Relaxed structures from a DFT study of P on Si's site at the C core of the basal 30° Shockley partial in SiC (P63mc)

They can include metastable forms and reference structures, such as a clean host or a free molecule. Learned potentials proposed many of the starting structures, and made any amorphous part.

The defect in the dipole's cell (C448PSi447, charge -1), relaxed in r2SCAN:
896
Lattice="19.1785 -20.1684 -0.681 18.2296 20.1684 0.7312 0 0 12.3107" pbc="T T T"
Si 20.818 -2.199 0.13
C 15.392 -0.331 0.069
Si 11.775 0.265 0.108
C 17.266 -17.957 0.192
Si 20.831 -17.332 0.195
C 20.884 -15.442 0.249
C 20.899 -5.354 0.24
Si 19.105 -4.728 0.226
C 19.055 -2.834 0.154
C 24.434 -2.801 0.183
Si 15.481 -2.218 0.183
Si 26.209 -2.138 0.195
C 15.55 -15.434 0.285
Si 19.111 -14.808 0.26
C 19.139 -12.913 0.29
C 24.5 -12.929 0.314
Si 15.583 -12.286 0.323
Si 20.924 -12.289 0.291
C 15.592 -10.402 0.322
C 20.932 -10.398 0.302
Si 17.368 -9.77 0.301
Si 22.714 -9.764 0.323
C 17.361 -7.878 0.282
C 22.707 -7.862 0.316
Si 15.58 -7.256 0.297
Si 20.919 -7.244 0.282
C 15.561 -5.373 0.268
Si 13.777 -4.745 0.306
Si 24.474 -4.697 0.277
C 13.734 -2.859 0.261
C 13.804 -12.903 0.363
C 10.257 -10.387 0.427
C 26.288 -10.407 0.384
Si 12.036 -9.767 0.374
C 12.033 -7.887 0.355
Si 10.256 -7.268 0.414
Si 26.285 -7.214 0.391
C 10.254 -5.397 0.425
C 26.282 -5.301 0.358
Si 28.071 -9.773 0.45
C 28.067 -7.859 0.476
Si 8.485 -4.775 0.508
Si 29.895 -4.701 0.543
Si 10.233 -2.262 0.464
C 31.672 -5.353 0.597
C 8.482 -2.904 0.569
C 29.939 -2.803 0.603
C 10.194 -0.447 0.579
C 3.222 -2.841 0.668
Si 5.004 -2.216 0.653
Si 31.752 -2.193 0.69
C 5.077 -0.321 0.746
P 8.672 0.242 0.731
C 31.878 -0.298 0.837
Si 3.325 0.314 0.774
Si 35.418 0.321 0.839
Si 30.141 0.344 0.91
C 3.42 2.204 0.873
Si 7.021 2.785 0.934
C 8.803 2.073 0.982
C 30.201 2.242 1.025
Si 33.737 2.846 0.961
C 7.086 4.679 0.996
Si 5.3 5.335 0.965
Si 7.112 7.855 1.04
Si 28.479 2.973 1.141
Si 10.696 5.281 1.119
Si 32.016 5.376 1.069
C 10.689 7.202 1.123
C 28.49 4.828 1.162
Si 26.709 5.423 1.24
C 26.708 7.3 1.231
Si 12.472 7.846 1.204
Si 28.487 7.909 1.172
C 12.464 9.749 1.215
Si 24.928 10.406 1.228
C 24.93 12.286 1.224
Si 12.472 12.92 1.248
C 25 2.253 1.314
Si 12.52 2.772 1.345
C 12.498 4.676 1.255
C 23.183 4.754 1.32
Si 16.076 5.346 1.324
Si 21.405 5.374 1.34
C 16.053 7.244 1.281
C 21.385 7.266 1.308
Si 17.828 7.875 1.303
Si 23.154 7.9 1.284
C 17.818 9.765 1.292
C 23.15 9.779 1.266
Si 14.248 10.386 1.261
Si 19.597 10.4 1.293
C 14.252 12.289 1.282
C 19.603 12.293 1.301
Si 17.828 12.915 1.309
Si 23.162 12.915 1.271
C 17.852 14.805 1.341
C 23.177 14.799 1.302
Si 16.081 15.437 1.34
Si 21.413 15.435 1.339
Si 25.074 0.353 1.435
C 14.345 2.184 1.418
C 19.709 2.216 1.424
Si 17.918 2.834 1.422
Si 23.224 2.866 1.369
C 17.867 4.726 1.355
C 16.13 17.333 1.401
Si 17.921 17.964 1.419
C 23.345 -0.297 1.523
Si 19.807 0.32 1.529
C 17.997 19.859 1.498
C 18.062 -0.322 1.566
Si 14.476 0.285 1.597
C 19.927 -17.959 1.721
Si 18.164 -17.329 1.739
C 16.396 -2.847 1.723
C 21.733 -2.823 1.691
Si 18.149 -2.21 1.679
Si 23.502 -2.182 1.686
C 12.735 -0.364 1.69
C 18.212 -15.439 1.793
Si 16.444 -14.804 1.823
Si 21.788 -14.813 1.798
C 21.816 -12.915 1.828
Si 18.25 -12.289 1.834
C 18.26 -10.402 1.838
Si 20.038 -9.767 1.837
C 14.699 -7.886 1.846
C 20.032 -7.872 1.823
Si 18.247 -7.252 1.814
C 18.227 -5.365 1.777
C 23.583 -5.336 1.818
Si 16.44 -4.738 1.788
Si 21.783 -4.718 1.773
C 27.207 -2.722 1.815
Si 12.844 -2.24 1.809
C 16.469 -12.912 1.853
Si 12.923 -12.272 1.913
Si 23.606 -12.296 1.851
C 12.928 -10.397 1.905
C 23.61 -10.398 1.868
Si 14.704 -9.771 1.866
Si 25.394 -9.763 1.913
C 25.388 -7.85 1.919
Si 12.919 -7.268 1.882
Si 23.598 -7.232 1.86
C 12.908 -5.394 1.866
Si 27.191 -4.656 1.903
Si 9.365 -9.768 1.974
C 9.364 -7.894 1.96
Si 7.591 -7.271 2.025
Si 28.966 -7.227 2.033
Si 11.132 -4.773 1.958
C 11.104 -2.895 1.99
C 7.596 -5.398 2.052
C 28.976 -5.32 2.051
Si 5.839 -4.746 2.111
Si 7.651 -2.257 2.131
Si 29.051 -2.16 2.144
Si 32.581 -4.724 2.16
C 5.866 -2.851 2.175
C 32.63 -2.826 2.228
Si 2.349 -2.207 2.219
C 7.759 -0.337 2.21
Si 34.429 -2.202 2.267
C 2.419 -0.312 2.294
Si 0.665 0.319 2.317
Si 5.979 0.299 2.296
Si 27.635 0.551 2.347
C 34.516 -0.306 2.366
Si 32.76 0.329 2.402
C 6.106 2.183 2.449
Si 4.331 2.825 2.433
C 29.273 -0.294 2.455
C 32.842 2.219 2.496
C 4.388 4.716 2.489
Si 9.787 2.703 2.628
Si 31.091 2.862 2.566
C 9.786 4.628 2.619
C 31.123 4.751 2.614
Si 7.999 5.3 2.559
C 8.007 7.215 2.584
C 27.62 2.369 2.704
Si 29.369 5.421 2.693
C 29.376 7.297 2.703
Si 9.793 7.841 2.651
C 9.787 9.75 2.679
Si 11.569 10.388 2.744
Si 25.852 2.919 2.823
C 25.827 4.792 2.797
Si 13.394 5.321 2.795
Si 24.054 5.399 2.843
C 13.376 7.226 2.758
C 18.722 7.256 2.848
C 24.043 7.284 2.82
Si 15.154 7.862 2.808
Si 20.494 7.885 2.845
Si 25.818 7.908 2.777
C 15.144 9.757 2.806
C 20.487 9.772 2.83
C 25.816 9.781 2.759
Si 16.925 10.393 2.828
Si 22.263 10.406 2.81
C 11.569 12.297 2.772
C 16.931 12.29 2.843
C 22.269 12.294 2.812
Si 15.152 12.913 2.831
Si 20.497 12.917 2.84
C 11.606 2.121 2.885
C 22.359 2.231 2.927
Si 15.24 2.818 2.943
Si 20.579 2.848 2.949
C 15.193 4.711 2.864
C 20.529 4.737 2.891
Si 18.746 5.36 2.887
C 15.177 14.806 2.863
C 20.517 14.804 2.872
Si 18.75 15.436 2.889
C 18.794 17.331 2.947
C 26.055 -0.247 2.989
Si 22.448 0.335 3.043
C 17.044 2.206 2.971
C 15.43 -0.336 3.13
C 20.705 -0.311 3.087
Si 17.162 0.309 3.087
C 19.055 -2.835 3.233
Si 20.816 -2.199 3.209
Si 11.782 0.224 3.247
C 17.265 -17.956 3.269
Si 20.83 -17.332 3.273
C 20.883 -15.441 3.327
Si 19.11 -14.808 3.337
C 15.571 -5.38 3.344
C 20.899 -5.354 3.319
Si 19.106 -4.729 3.304
C 13.762 -2.876 3.332
C 24.45 -2.788 3.26
Si 15.502 -2.224 3.255
Si 26.236 -2.118 3.279
C 15.55 -15.434 3.362
C 13.805 -12.903 3.441
C 19.139 -12.913 3.368
C 24.498 -12.925 3.392
Si 15.584 -12.288 3.4
Si 20.924 -12.29 3.369
C 15.593 -10.405 3.399
C 20.932 -10.399 3.379
Si 17.37 -9.772 3.378
Si 22.714 -9.765 3.401
C 12.035 -7.896 3.433
C 17.366 -7.881 3.359
C 22.707 -7.864 3.394
Si 15.586 -7.262 3.374
Si 20.919 -7.245 3.36
C 26.283 -5.301 3.434
Si 13.79 -4.761 3.382
Si 24.48 -4.691 3.354
C 10.256 -10.389 3.505
C 26.288 -10.407 3.461
Si 12.037 -9.773 3.451
Si 28.071 -9.773 3.527
Si 10.252 -7.288 3.489
Si 26.286 -7.214 3.468
C 10.248 -5.427 3.498
C 28.067 -7.858 3.553
Si 8.48 -4.786 3.589
Si 29.893 -4.702 3.626
Si 10.242 -2.325 3.597
C 31.672 -5.353 3.675
C 8.473 -2.91 3.652
C 3.214 -2.843 3.743
C 29.935 -2.805 3.694
Si 4.994 -2.219 3.731
Si 31.747 -2.188 3.775
C 5.065 -0.325 3.809
Si 3.317 0.313 3.843
C 31.858 -0.294 3.934
Si 8.597 0.258 3.868
Si 35.419 0.321 3.915
Si 30.101 0.352 4.006
C 3.418 2.204 3.952
Si 7.032 2.798 4.027
Si 33.737 2.847 4.038
Si 5.298 5.341 4.044
C 8.808 2.133 4.09
C 30.204 2.24 4.109
C 7.079 4.692 4.076
Si 32.016 5.376 4.146
Si 7.112 7.855 4.118
C 10.221 -0.517 4.153
Si 28.474 2.929 4.228
C 28.485 4.804 4.244
Si 10.7 5.282 4.195
C 10.69 7.203 4.198
Si 28.486 7.909 4.25
C 12.504 4.679 4.323
Si 26.711 5.417 4.318
C 26.709 7.296 4.309
Si 12.473 7.846 4.28
C 12.464 9.75 4.292
C 23.15 9.779 4.343
Si 14.248 10.386 4.338
Si 24.927 10.404 4.306
C 24.93 12.284 4.303
Si 12.472 12.92 4.325
Si 23.16 12.913 4.348
C 24.999 2.262 4.388
Si 12.537 2.779 4.416
Si 23.225 2.867 4.445
C 17.867 4.726 4.433
C 23.183 4.755 4.398
Si 16.077 5.346 4.401
Si 21.404 5.374 4.418
C 16.053 7.244 4.359
C 21.384 7.266 4.386
Si 17.828 7.875 4.38
Si 23.154 7.899 4.361
C 17.818 9.765 4.37
Si 19.597 10.399 4.37
C 14.253 12.289 4.36
C 19.604 12.293 4.379
Si 17.828 12.914 4.387
C 17.852 14.804 4.418
C 23.173 14.795 4.379
Si 16.081 15.437 4.417
Si 21.41 15.433 4.416
Si 25.113 0.37 4.496
C 14.363 2.186 4.487
C 19.71 2.216 4.503
Si 17.919 2.835 4.5
C 16.13 17.333 4.478
Si 17.92 17.964 4.496
C 18.061 -0.321 4.649
C 23.365 -0.289 4.585
Si 14.541 0.289 4.648
Si 19.806 0.32 4.61
C 17.996 19.859 4.574
C 12.85 -0.373 4.722
C 19.925 -17.959 4.799
Si 18.163 -17.329 4.817
Si 21.785 -4.717 4.85
C 16.399 -2.847 4.805
C 21.736 -2.82 4.767
Si 18.152 -2.209 4.76
Si 23.506 -2.174 4.76
C 18.212 -15.439 4.871
Si 16.444 -14.805 4.902
Si 21.787 -14.812 4.877
C 16.469 -12.913 4.932
C 21.816 -12.914 4.906
Si 18.25 -12.289 4.912
Si 23.606 -12.296 4.929
C 18.26 -10.402 4.917
C 23.61 -10.398 4.947
Si 14.708 -9.777 4.944
Si 20.038 -9.768 4.915
C 14.709 -7.896 4.923
C 20.032 -7.873 4.901
Si 18.248 -7.253 4.893
Si 23.599 -7.232 4.936
C 12.932 -5.425 4.942
C 18.229 -5.366 4.856
C 23.584 -5.336 4.892
Si 16.443 -4.739 4.867
C 27.198 -2.732 4.896
Si 12.879 -2.266 4.872
Si 12.923 -12.273 4.99
C 12.929 -10.398 4.984
Si 25.394 -9.763 4.991
C 9.363 -7.897 5.042
C 25.389 -7.849 4.997
Si 12.931 -7.287 4.96
Si 11.157 -4.84 5.02
Si 27.189 -4.66 4.981
C 11.171 -3.015 5.022
Si 9.365 -9.771 5.054
Si 7.59 -7.272 5.105
Si 28.965 -7.229 5.111
C 7.592 -5.4 5.132
C 28.973 -5.324 5.129
Si 5.831 -4.751 5.189
Si 32.583 -4.725 5.237
Si 7.609 -2.246 5.214
Si 29.022 -2.149 5.223
C 5.843 -2.866 5.251
C 32.636 -2.829 5.304
Si 2.347 -2.208 5.297
Si 34.433 -2.202 5.344
C 7.617 -0.357 5.319
C 2.417 -0.312 5.371
C 34.525 -0.307 5.442
Si 0.664 0.318 5.394
Si 5.929 0.3 5.383
C 29.161 -0.263 5.516
Si 32.772 0.33 5.471
C 6.095 2.187 5.528
Si 4.33 2.829 5.513
C 32.846 2.221 5.573
Si 31.095 2.864 5.64
C 4.385 4.72 5.567
Si 8.004 5.302 5.638
Si 9.802 2.723 5.695
C 9.796 4.644 5.702
C 31.125 4.752 5.691
C 8.008 7.217 5.662
Si 9.793 7.842 5.729
C 27.591 2.373 5.778
Si 29.37 5.423 5.763
C 13.375 7.228 5.835
C 29.376 7.298 5.778
C 9.787 9.751 5.756
C 25.815 9.779 5.837
Si 11.569 10.388 5.822
C 11.569 12.297 5.849
C 10.252 -0.524 5.909
C 11.644 2.149 5.948
Si 25.837 2.93 5.898
C 15.193 4.712 5.942
C 25.822 4.799 5.877
Si 13.394 5.322 5.873
Si 24.05 5.402 5.921
C 18.722 7.255 5.926
C 24.041 7.285 5.898
Si 15.154 7.862 5.886
Si 20.494 7.885 5.923
Si 25.817 7.906 5.854
C 15.144 9.757 5.883
C 20.486 9.771 5.908
Si 16.925 10.393 5.906
Si 22.263 10.405 5.888
C 16.932 12.29 5.921
C 22.269 12.293 5.891
Si 15.153 12.913 5.908
Si 20.496 12.916 5.919
C 15.178 14.805 5.94
C 25.949 -0.285 6.045
C 22.362 2.23 6.006
Si 15.241 2.819 6.022
Si 20.58 2.847 6.028
C 20.529 4.736 5.969
Si 18.746 5.36 5.965
C 20.516 14.803 5.95
Si 18.749 15.436 5.967
C 18.792 17.33 6.025
Si 22.459 0.336 6.113
Si 27.59 0.555 6.141
C 17.044 2.206 6.05
C 15.423 -0.332 6.22
C 20.712 -0.311 6.165
Si 11.885 0.252 6.184
Si 17.159 0.31 6.174
C 17.265 -17.957 6.348
C 19.056 -2.834 6.313
C 24.433 -2.801 6.339
Si 15.502 -2.22 6.338
Si 20.819 -2.199 6.287
Si 20.829 -17.331 6.351
C 15.55 -15.434 6.441
C 20.882 -15.44 6.405
Si 19.11 -14.808 6.415
C 19.139 -12.913 6.446
Si 20.924 -12.289 6.447
C 17.366 -7.881 6.438
Si 20.919 -7.244 6.438
C 15.571 -5.379 6.423
C 20.899 -5.354 6.396
Si 19.106 -4.728 6.383
Si 24.474 -4.697 6.432
C 13.762 -2.872 6.415
Si 26.208 -2.138 6.351
C 13.804 -12.903 6.52
C 24.501 -12.928 6.469
Si 15.584 -12.288 6.48
C 15.593 -10.406 6.48
C 20.932 -10.398 6.457
C 26.288 -10.406 6.539
Si 12.037 -9.773 6.531
Si 17.37 -9.772 6.457
Si 22.714 -9.764 6.478
C 12.035 -7.896 6.511
C 22.707 -7.862 6.472
Si 15.586 -7.261 6.452
Si 26.285 -7.214 6.547
C 26.281 -5.301 6.513
Si 13.79 -4.76 6.461
Si 10.268 -2.323 6.508
C 10.257 -10.39 6.584
Si 28.071 -9.773 6.605
C 28.067 -7.859 6.632
Si 10.253 -7.287 6.572
C 10.25 -5.427 6.574
Si 8.486 -4.776 6.66
Si 29.895 -4.701 6.698
C 8.49 -2.899 6.707
C 31.673 -5.352 6.752
C 3.211 -2.845 6.823
C 29.939 -2.803 6.759
Si 4.989 -2.218 6.811
Si 31.753 -2.193 6.845
Si 8.688 0.219 6.817
C 5.037 -0.324 6.899
Si 3.306 0.315 6.93
C 31.878 -0.298 6.992
Si 35.418 0.321 6.995
C 3.414 2.206 7.03
Si 30.141 0.344 7.066
Si 7.052 2.777 7.098
Si 33.737 2.846 7.117
Si 5.304 5.335 7.121
C 8.847 2.106 7.153
C 30.201 2.242 7.18
C 7.089 4.68 7.152
Si 32.015 5.376 7.225
Si 7.112 7.855 7.196
Si 28.479 2.973 7.297
C 28.49 4.828 7.318
Si 10.7 5.29 7.277
C 10.69 7.209 7.277
Si 28.487 7.908 7.329
C 12.503 4.689 7.404
Si 26.709 5.423 7.395
C 16.052 7.245 7.437
C 26.708 7.299 7.387
Si 12.473 7.848 7.359
Si 23.154 7.899 7.44
C 12.465 9.751 7.37
C 17.818 9.765 7.447
C 23.15 9.779 7.422
Si 14.248 10.387 7.416
Si 19.597 10.399 7.448
Si 24.928 10.404 7.385
C 14.253 12.289 7.437
C 24.93 12.284 7.382
Si 12.472 12.92 7.403
Si 23.16 12.912 7.428
C 24.999 2.253 7.47
Si 12.536 2.79 7.496
Si 23.224 2.866 7.526
C 17.866 4.726 7.512
C 23.183 4.754 7.476
Si 16.075 5.346 7.48
Si 21.404 5.373 7.497
C 21.384 7.266 7.464
Si 17.827 7.875 7.458
C 19.604 12.293 7.457
Si 17.828 12.915 7.465
C 17.852 14.804 7.497
C 23.172 14.792 7.459
Si 16.081 15.437 7.495
Si 21.41 15.432 7.495
Si 25.074 0.353 7.591
C 14.355 2.191 7.566
C 19.708 2.216 7.581
Si 17.917 2.835 7.58
C 16.13 17.333 7.557
Si 17.92 17.964 7.576
C 18.058 -0.32 7.731
C 23.345 -0.297 7.68
Si 14.484 0.293 7.726
Si 19.805 0.32 7.69
C 17.998 19.859 7.655
C 21.733 -2.823 7.849
Si 18.148 -2.209 7.84
Si 23.502 -2.182 7.843
C 12.746 -0.352 7.785
C 19.926 -17.959 7.877
Si 18.163 -17.329 7.895
C 18.212 -15.439 7.949
C 18.227 -5.364 7.934
Si 16.44 -4.736 7.947
Si 21.783 -4.718 7.929
C 16.394 -2.844 7.887
Si 12.844 -2.237 7.94
Si 16.444 -14.804 7.98
Si 21.789 -14.813 7.953
C 16.469 -12.912 8.01
C 21.816 -12.915 7.984
Si 18.25 -12.289 7.99
Si 23.606 -12.296 8.006
C 18.26 -10.401 7.995
C 23.61 -10.398 8.024
Si 14.704 -9.771 8.022
Si 20.038 -9.767 7.993
C 14.701 -7.886 8
C 20.031 -7.872 7.979
Si 12.921 -7.269 8.037
Si 18.247 -7.251 7.971
Si 23.598 -7.232 8.015
C 12.913 -5.397 8.018
C 23.583 -5.336 7.974
C 27.207 -2.722 7.97
Si 12.923 -12.272 8.07
C 12.928 -10.396 8.063
Si 9.365 -9.767 8.133
Si 25.394 -9.763 8.068
C 9.364 -7.892 8.123
C 25.389 -7.85 8.075
Si 11.137 -4.775 8.084
Si 27.191 -4.656 8.058
C 11.117 -2.908 8.065
Si 7.592 -7.266 8.181
Si 28.966 -7.227 8.189
C 7.598 -5.393 8.207
C 28.976 -5.32 8.206
Si 5.838 -4.745 8.264
Si 32.581 -4.724 8.315
C 5.861 -2.858 8.321
Si 7.643 -2.235 8.283
Si 29.051 -2.16 8.299
C 32.631 -2.826 8.384
Si 2.349 -2.208 8.377
Si 34.43 -2.202 8.423
C 7.698 -0.354 8.363
Si 5.975 0.293 8.431
C 2.418 -0.312 8.458
C 34.517 -0.306 8.522
Si 0.666 0.319 8.477
Si 27.636 0.551 8.502
C 29.274 -0.294 8.61
Si 32.76 0.329 8.558
C 6.107 2.182 8.6
Si 4.338 2.825 8.585
C 4.388 4.717 8.643
C 32.842 2.219 8.651
Si 31.091 2.862 8.721
Si 8.005 5.301 8.714
C 8.007 7.218 8.739
Si 9.8 2.711 8.766
C 9.794 4.642 8.778
C 31.124 4.751 8.77
Si 29.369 5.421 8.849
Si 9.793 7.842 8.808
C 9.787 9.751 8.834
C 27.62 2.37 8.86
C 13.374 7.229 8.914
C 29.376 7.297 8.859
Si 25.818 7.908 8.933
C 25.816 9.781 8.915
Si 11.569 10.388 8.9
C 11.569 12.298 8.927
C 11.637 2.163 9.028
Si 25.852 2.919 8.979
C 15.19 4.712 9.021
C 20.528 4.737 9.047
C 25.828 4.792 8.953
Si 13.392 5.324 8.954
Si 18.744 5.36 9.043
Si 24.054 5.399 8.999
C 18.721 7.255 9.004
C 24.044 7.284 8.976
Si 15.153 7.862 8.965
Si 20.493 7.885 9.001
C 15.144 9.757 8.961
C 20.486 9.772 8.985
Si 16.925 10.393 8.984
Si 22.263 10.406 8.966
C 16.931 12.29 8.999
C 22.269 12.294 8.97
Si 15.152 12.913 8.986
Si 20.497 12.917 8.997
C 15.177 14.806 9.018
C 20.517 14.803 9.03
Si 18.75 15.436 9.046
C 26.056 -0.247 9.144
C 17.038 2.206 9.129
C 22.358 2.231 9.084
Si 15.235 2.818 9.102
Si 20.577 2.847 9.106
C 18.794 17.33 9.105
C 20.703 -0.311 9.246
Si 17.138 0.309 9.248
Si 22.447 0.335 9.2
C 15.388 -0.33 9.294
Si 11.796 0.262 9.3
C 17.266 -17.957 9.425
Si 20.832 -17.333 9.427
C 19.053 -2.834 9.392
C 24.45 -2.788 9.415
Si 15.48 -2.217 9.414
Si 20.815 -2.199 9.366
Si 26.237 -2.118 9.434
C 15.55 -15.434 9.518
C 20.884 -15.442 9.482
Si 19.111 -14.809 9.493
C 19.139 -12.913 9.524
C 24.499 -12.926 9.547
Si 20.924 -12.29 9.524
C 20.932 -10.398 9.535
Si 17.368 -9.769 9.534
C 17.362 -7.878 9.515
C 22.706 -7.863 9.55
Si 15.58 -7.255 9.53
Si 20.918 -7.244 9.516
C 15.561 -5.372 9.5
C 20.898 -5.354 9.475
Si 13.776 -4.744 9.538
Si 19.104 -4.728 9.462
Si 24.48 -4.691 9.509
C 13.732 -2.855 9.49
C 10.212 -0.476 9.455
C 13.805 -12.903 9.597
Si 15.584 -12.286 9.557
C 15.592 -10.402 9.557
C 26.288 -10.407 9.617
Si 12.036 -9.766 9.608
Si 22.714 -9.765 9.556
C 12.033 -7.886 9.588
Si 10.256 -7.265 9.646
Si 26.286 -7.214 9.623
C 10.254 -5.394 9.649
C 26.284 -5.301 9.589
Si 10.239 -2.249 9.627
C 10.257 -10.386 9.662
Si 28.071 -9.773 9.683
C 28.067 -7.858 9.709
Si 8.484 -4.762 9.74
C 31.672 -5.352 9.83
Si 29.893 -4.702 9.781
C 8.479 -2.892 9.796
C 29.935 -2.805 9.849
C 3.222 -2.841 9.9
Si 5.008 -2.217 9.883
Si 31.747 -2.188 9.93
Si 8.678 0.25 9.928
C 5.085 -0.323 9.973
Si 3.33 0.312 10.005
C 31.858 -0.294 10.089
Si 35.42 0.321 10.072
C 3.421 2.203 10.105
Si 30.101 0.352 10.161
C 8.825 2.133 10.232
Si 7.045 2.79 10.17
Si 33.737 2.846 10.194
C 7.082 4.689 10.229
Si 5.301 5.338 10.197
C 30.204 2.24 10.265
Si 32.017 5.376 10.302
Si 7.112 7.855 10.273
Si 28.474 2.929 10.383
C 28.485 4.804 10.4
Si 10.696 5.283 10.353
C 10.688 7.204 10.357
Si 12.471 7.845 10.438
Si 28.487 7.911 10.406
C 12.464 9.75 10.448
C 24.999 2.262 10.543
C 12.5 4.686 10.487
Si 26.712 5.418 10.473
C 16.052 7.244 10.515
C 21.385 7.267 10.541
C 26.709 7.297 10.465
Si 17.827 7.874 10.536
Si 23.154 7.9 10.517
C 17.818 9.765 10.525
C 23.151 9.78 10.499
Si 14.248 10.386 10.494
Si 19.597 10.4 10.526
Si 24.928 10.407 10.462
C 14.252 12.289 10.515
C 19.603 12.293 10.535
C 24.931 12.287 10.459
Si 12.472 12.92 10.481
Si 17.828 12.915 10.543
Si 23.162 12.916 10.505
C 23.177 14.798 10.536
C 14.351 2.192 10.649
Si 12.53 2.785 10.573
Si 23.225 2.867 10.6
C 17.865 4.725 10.589
C 23.183 4.755 10.553
Si 16.074 5.345 10.559
Si 21.404 5.374 10.573
C 17.852 14.804 10.575
Si 16.081 15.437 10.573
Si 21.414 15.435 10.572
C 16.131 17.333 10.634
C 23.365 -0.289 10.74
Si 25.114 0.37 10.651
C 19.706 2.216 10.659
Si 17.914 2.833 10.658
Si 17.921 17.964 10.653
C 17.998 19.859 10.733
C 18.046 -0.321 10.805
Si 14.47 0.294 10.822
Si 19.797 0.319 10.766
C 21.737 -2.82 10.922
Si 18.141 -2.209 10.916
Si 23.507 -2.174 10.915
C 12.742 -0.341 10.899
C 19.928 -17.959 10.954
Si 18.164 -17.329 10.973
C 18.213 -15.44 11.027
Si 21.788 -14.813 11.031
Si 18.245 -7.25 11.048
C 18.223 -5.363 11.011
C 23.584 -5.336 11.048
Si 16.434 -4.734 11.023
Si 21.785 -4.717 11.005
C 16.384 -2.842 10.961
Si 12.83 -2.222 11.033
Si 16.444 -14.804 11.057
C 16.469 -12.912 11.088
C 21.816 -12.914 11.061
Si 12.923 -12.27 11.146
Si 18.25 -12.288 11.067
Si 23.606 -12.296 11.084
C 12.928 -10.394 11.139
C 18.259 -10.401 11.072
C 23.61 -10.398 11.102
Si 14.703 -9.768 11.099
Si 20.038 -9.767 11.071
Si 25.394 -9.763 11.146
C 14.698 -7.882 11.078
C 20.03 -7.872 11.056
Si 12.918 -7.261 11.115
Si 23.599 -7.232 11.091
C 12.906 -5.387 11.098
Si 27.189 -4.66 11.136
C 27.198 -2.732 11.052
Si 9.367 -9.762 11.209
C 9.367 -7.883 11.197
C 25.389 -7.85 11.152
Si 11.131 -4.755 11.177
C 11.099 -2.888 11.187
Si 7.593 -7.265 11.258
Si 28.965 -7.229 11.267
C 7.599 -5.393 11.285
C 28.973 -5.324 11.285
Si 5.842 -4.742 11.343
Si 32.582 -4.725 11.392
C 5.867 -2.85 11.406
Si 7.65 -2.237 11.372
Si 29.022 -2.149 11.378
C 32.635 -2.829 11.459
Si 2.354 -2.207 11.453
Si 34.432 -2.202 11.499
C 2.428 -0.312 11.531
C 7.723 -0.321 11.52
Si 5.974 0.304 11.532
C 34.524 -0.307 11.597
Si 0.67 0.318 11.552
Si 32.772 0.331 11.627
C 29.161 -0.263 11.671
C 6.099 2.188 11.676
C 32.846 2.221 11.729
Si 4.331 2.828 11.662
C 4.386 4.718 11.721
Si 9.789 2.711 11.827
Si 31.095 2.864 11.795
C 31.125 4.752 11.846
Si 8 5.301 11.789
C 8.006 7.216 11.818
C 27.591 2.373 11.933
C 9.786 4.634 11.862
Si 29.371 5.423 11.918
C 29.377 7.299 11.933
Si 9.792 7.841 11.886
C 9.787 9.75 11.912
C 25.822 4.8 12.032
Si 13.391 5.319 12.033
C 13.374 7.226 11.994
Si 15.153 7.862 12.042
Si 25.818 7.909 12.009
C 15.143 9.757 12.039
C 25.817 9.783 11.992
Si 11.569 10.387 11.978
Si 22.263 10.406 12.043
C 11.569 12.297 12.005
C 22.269 12.295 12.046
C 11.615 2.154 12.109
Si 25.837 2.93 12.053
C 15.19 4.711 12.1
C 20.53 4.737 12.124
Si 18.746 5.36 12.12
Si 24.051 5.403 12.076
C 18.722 7.255 12.081
C 24.043 7.287 12.053
Si 20.494 7.886 12.078
C 20.487 9.772 12.063
Si 16.925 10.392 12.062
C 16.931 12.29 12.076
Si 15.152 12.913 12.064
Si 20.497 12.918 12.074
C 15.178 14.805 12.096
C 20.518 14.804 12.106
Si 18.751 15.437 12.123
C 25.949 -0.285 12.2
C 17.037 2.205 12.208
C 22.362 2.23 12.16
Si 15.232 2.816 12.182
Si 20.579 2.847 12.182
C 18.796 17.332 12.181
C 20.711 -0.311 12.317
Si 17.139 0.309 12.329
Si 22.458 0.336 12.266
Si 27.59 0.555 12.296
